Relaxed surfaces of La5Bi3Pt2Sb2 (P-3m1)

Miller indices refer to the conventional cell with roughly a = 4.6 Å, c = 19.8 Å. A slab's termination, or an adsorbate's site, needn't be the most stable one. Unless it was free, the lattice is the bulk crystal's, which may come from another functional.

A (01-14) slab (9 Bi, 15 La, 6 Pt and 6 Sb atoms), relaxed in RPBE with the first 12 atoms held:
36
Lattice="4.6833 0 0 0 25.9145 0 0 0 23.6064" pbc="T T F"
Sb 0 17.539 10.983
La 2.342 15.041 11.254
Bi 0 12.647 11.442
Pt 2.342 23.409 11.472
La 2.342 10.26 11.625
Bi 0 7.879 11.803
La 0 20.836 11.803
La 2.342 5.498 11.981
Pt 2.342 18.264 12.135
Bi 0 3.111 12.164
La 2.342 0.716 12.352
Sb 0 24.133 12.624
Sb 2.342 14.998 7.825
Bi 2.342 10.149 8.212
La 0 12.61 8.19
Bi 2.342 5.336 8.547
La 0 7.751 8.548
La 2.342 18.29 8.848
Bi 2.342 0.563 8.89
La 0 2.971 8.924
Pt 0 15.774 8.995
Pt 0 20.564 9.005
Sb 2.342 21.795 9.075
La 0 24.135 9.259
La 0 17.537 14.348
Sb 2.342 19.877 14.532
Pt 0 21.108 14.602
Pt 0 25.899 14.611
La 0 12.787 14.683
Bi 2.342 15.195 14.716
La 2.342 23.383 14.759
La 0 8.007 15.058
Bi 2.342 10.422 15.059
La 0 3.148 15.416
Bi 2.342 5.609 15.394
Sb 2.342 0.76 15.781

A (01-14) slab (9 Bi, 15 La, 6 Pt and 6 Sb atoms), relaxed in RPBE with the first 23 atoms held:
36
Lattice="4.6833 0 0 0 25.9145 0 0 0 23.6064" pbc="T T F"
Sb 2.342 14.998 6.575
La 0 12.61 6.94
Bi 2.342 10.149 6.962
Bi 2.342 5.336 7.297
La 0 7.751 7.298
Bi 2.342 0.563 7.64
La 2.342 18.29 7.598
La 0 2.971 7.674
Pt 0 15.774 7.745
Pt 0 20.564 7.755
Sb 2.342 21.795 7.825
La 0 24.135 8.009
Sb 0 17.539 9.733
La 2.342 15.041 10.004
Bi 0 12.647 10.192
Pt 2.342 23.409 10.222
La 2.342 10.26 10.375
Bi 0 7.879 10.553
La 0 20.836 10.553
La 2.342 5.498 10.731
Bi 0 3.111 10.914
Pt 2.342 18.264 10.885
La 2.342 0.716 11.102
Sb 0 24.224 11.246
La 0 17.51 13.091
Sb 2.342 19.856 13.277
La 0 12.767 13.434
Pt 0 21.058 13.372
La 2.342 23.365 13.421
Pt 0 25.81 13.388
Bi 2.342 15.174 13.472
La 0 7.983 13.811
Bi 2.342 10.403 13.81
Bi 2.342 5.585 14.148
La 0 3.111 14.16
Sb 2.342 0.74 14.509

A (01-14) slab with H added as an adsorbate (18 Bi, 1 H, 30 La, 12 Pt and 12 Sb atoms), relaxed in RPBE with the first 46 atoms held:
73
Lattice="9.3666 0 0 0 25.9145 0 0 0 23.6064" pbc="T T F"
Sb 2.342 14.998 6.575
Sb 7.025 14.998 6.575
La 0 12.61 6.94
La 4.683 12.61 6.94
Bi 2.342 10.149 6.962
Bi 7.025 10.149 6.962
Bi 2.342 5.336 7.297
Bi 7.025 5.336 7.297
La 0 7.751 7.298
La 4.683 7.751 7.298
Bi 2.342 0.563 7.64
Bi 7.025 0.563 7.64
La 2.342 18.29 7.598
La 7.025 18.29 7.598
La 0 2.971 7.674
La 4.683 2.971 7.674
Pt 0 15.774 7.745
Pt 4.683 15.774 7.745
Pt 0 20.564 7.755
Pt 4.683 20.564 7.755
Sb 2.342 21.795 7.825
Sb 7.025 21.795 7.825
La 0 24.135 8.009
La 4.683 24.135 8.009
Sb 0 17.539 9.733
Sb 4.683 17.539 9.733
La 2.342 15.041 10.004
La 7.025 15.041 10.004
Bi 0 12.647 10.192
Bi 4.683 12.647 10.192
Pt 2.342 23.409 10.222
Pt 7.025 23.409 10.222
La 2.342 10.26 10.375
La 7.025 10.26 10.375
Bi 0 7.879 10.553
Bi 4.683 7.879 10.553
La 0 20.836 10.553
La 4.683 20.836 10.553
La 2.342 5.498 10.731
La 7.025 5.498 10.731
Bi 0 3.111 10.914
Bi 4.683 3.111 10.914
Pt 2.342 18.264 10.885
Pt 7.025 18.264 10.885
La 2.342 0.716 11.102
La 7.025 0.716 11.102
Sb 0 24.279 11.198
Sb 4.683 23.978 11.523
La 4.683 17.597 13.106
La 0 17.657 13.094
Sb 2.405 19.948 13.203
Sb 6.963 19.948 13.203
Pt 4.683 21.634 13.156
Pt 0 0.054 13.307
Pt 4.683 0.069 13.259
La 0 12.833 13.433
La 4.683 12.841 13.432
Bi 2.336 15.234 13.455
Bi 7.03 15.235 13.455
Pt 0 21.073 13.593
La 2.134 23.46 13.575
La 7.233 23.46 13.575
La 0 8.043 13.807
La 4.683 8.042 13.808
Bi 2.343 10.453 13.804
Bi 7.023 10.453 13.803
Bi 2.339 5.65 14.142
Bi 7.027 5.65 14.142
La 0 3.184 14.167
La 4.683 3.201 14.164
Sb 2.358 0.823 14.513
Sb 7.009 0.823 14.513
H 0.001 22.517 14.538

A (01-14) slab (18 Bi, 30 La, 12 Pt and 12 Sb atoms), relaxed in RPBE with the first 46 atoms held:
72
Lattice="9.3666 0 0 0 25.9145 0 0 0 23.6064" pbc="T T F"
Sb 2.342 14.998 6.575
Sb 7.025 14.998 6.575
La 0 12.61 6.94
La 4.683 12.61 6.94
Bi 2.342 10.149 6.962
Bi 7.025 10.149 6.962
Bi 2.342 5.336 7.297
Bi 7.025 5.336 7.297
La 0 7.751 7.298
La 4.683 7.751 7.298
Bi 2.342 0.563 7.64
Bi 7.025 0.563 7.64
La 2.342 18.29 7.598
La 7.025 18.29 7.598
La 0 2.971 7.674
La 4.683 2.971 7.674
Pt 0 15.774 7.745
Pt 4.683 15.774 7.745
Pt 0 20.564 7.755
Pt 4.683 20.564 7.755
Sb 2.342 21.795 7.825
Sb 7.025 21.795 7.825
La 0 24.135 8.009
La 4.683 24.135 8.009
Sb 0 17.539 9.733
Sb 4.683 17.539 9.733
La 2.342 15.041 10.004
La 7.025 15.041 10.004
Bi 0 12.647 10.192
Bi 4.683 12.647 10.192
Pt 2.342 23.409 10.222
Pt 7.025 23.409 10.222
La 2.342 10.26 10.375
La 7.025 10.26 10.375
Bi 0 7.879 10.553
Bi 4.683 7.879 10.553
La 0 20.836 10.553
La 4.683 20.836 10.553
La 2.342 5.498 10.731
La 7.025 5.498 10.731
Bi 0 3.111 10.914
Bi 4.683 3.111 10.914
Pt 2.342 18.264 10.885
Pt 7.025 18.264 10.885
La 2.342 0.716 11.102
La 7.025 0.716 11.102
Sb 0 24.24 11.215
Sb 4.683 23.972 11.511
La 0 17.589 13.087
La 4.683 17.559 13.088
Pt 4.683 21.67 13.164
Pt 4.683 0.023 13.282
Sb 2.454 19.965 13.267
Sb 6.913 19.965 13.267
Pt 0 25.907 13.328
La 0 12.805 13.43
La 4.683 12.814 13.428
Pt 0 20.993 13.432
Bi 2.332 15.226 13.463
Bi 7.034 15.226 13.463
La 2.154 23.466 13.549
La 7.213 23.465 13.549
La 0 8.029 13.805
La 4.683 8.03 13.806
Bi 2.343 10.444 13.807
Bi 7.024 10.444 13.806
Bi 2.339 5.635 14.144
Bi 7.027 5.635 14.144
La 0 3.178 14.165
La 4.683 3.19 14.161
Sb 2.355 0.81 14.518
Sb 7.011 0.81 14.518
